Relaxed structures: CdS/ZnS0.3125Te0.6875 on InP(001)

Each layer is strained to the substrate's lattice, and an alloy is one quasirandom cell.

A superlattice of the two layers (Cd24S33Te15Zn24), relaxed in r2SCAN:
96
Lattice="8.3226 0 0 0 8.3226 0 0 0 34.9815" pbc="T T T"
Cd 0.033 4.184 0.524
Cd 0.004 8.305 0.623
Cd 4.132 4.321 0.678
Cd 4.161 8.176 0.791
S 2.036 4.199 2.119
S 6.286 4.197 2.061
S 2.035 8.29 2.172
S 6.292 8.289 2.161
Cd 6.249 2.112 3.548
Cd 2.077 2.098 3.571
Cd 6.285 6.21 3.629
Cd 2.045 6.229 3.656
S 4.169 2.089 5.033
S 8.318 2.09 5.053
S 4.171 6.235 5.063
S 8.318 6.234 5.142
Cd 4.164 0.009 6.521
Cd 4.163 4.152 6.534
Cd 0.002 0.029 6.555
Cd 0.003 4.133 6.57
S 2.092 0.006 8.018
S 6.235 0.006 8.013
S 2.092 4.155 8.021
S 6.234 4.155 8.017
Cd 2.083 2.082 9.501
Cd 6.242 2.08 9.489
Cd 2.082 6.24 9.49
Cd 6.243 6.242 9.479
S 4.169 2.092 10.962
S 8.318 2.091 10.966
S 4.168 6.229 10.96
S 8.318 6.228 10.961
Cd 4.17 0.001 12.407
Cd 8.316 8.32 12.417
Cd 4.192 4.158 12.451
Cd 8.298 4.161 12.463
S 2.087 0.005 13.862
S 6.237 0.006 13.891
S 2.089 4.151 13.895
S 6.239 4.153 13.978
Cd 2.114 6.251 15.323
Cd 6.238 2.035 15.43
Cd 2.087 2.066 15.354
Cd 6.216 6.284 15.402
S 0.038 6.291 16.794
S 0.034 2.043 16.864
S 4.128 2.024 16.887
S 4.13 6.272 16.883
Zn 0.025 4.201 17.933
Zn 4.144 4.14 18.008
Zn 0.139 8.289 18.105
Zn 4.018 8.309 18.181
Te 2.051 4.184 19.531
Te 6.278 4.188 19.514
S 2.044 8.29 19.538
Te 6.274 8.296 19.578
Zn 1.933 1.928 20.876
Zn 2.058 6.379 20.992
Zn 6.438 2.109 21.056
Zn 6.258 6.216 21.161
S 0.076 2.086 22.349
Te 4.125 2.086 22.32
S 0.055 6.238 22.335
S 4.102 6.227 22.314
Zn 0.024 8.311 23.537
Zn 0.147 4.186 23.645
Zn 4.14 8.151 23.643
Zn 3.998 4.312 23.732
S 2.053 4.2 25.101
Te 6.256 4.186 25.135
Te 6.266 8.302 25.123
Te 2.054 8.31 25.157
Zn 2.066 2.276 26.502
Zn 2.058 6.074 26.542
Zn 6.223 2.063 26.695
Zn 6.256 6.265 26.727
Te 0.048 2.08 28.192
Te 4.084 2.071 28.195
Te 0.06 6.25 28.202
Te 4.1 6.241 28.208
Zn 8.308 4.179 29.728
Zn 4.146 4.146 29.761
Zn 0.202 8.307 29.814
Zn 3.957 8.32 29.848
Te 6.262 8.301 31.201
Te 2.049 4.178 31.304
Te 6.25 4.181 31.301
S 2.055 8.301 31.289
Zn 1.947 1.923 32.658
Zn 6.429 2.044 32.771
Zn 2.068 6.385 32.757
Zn 6.23 6.28 32.868
S 0.018 6.289 34.033
S 4.125 6.297 34.037
S 0.051 2.038 34.067
Te 4.154 2.039 34.093
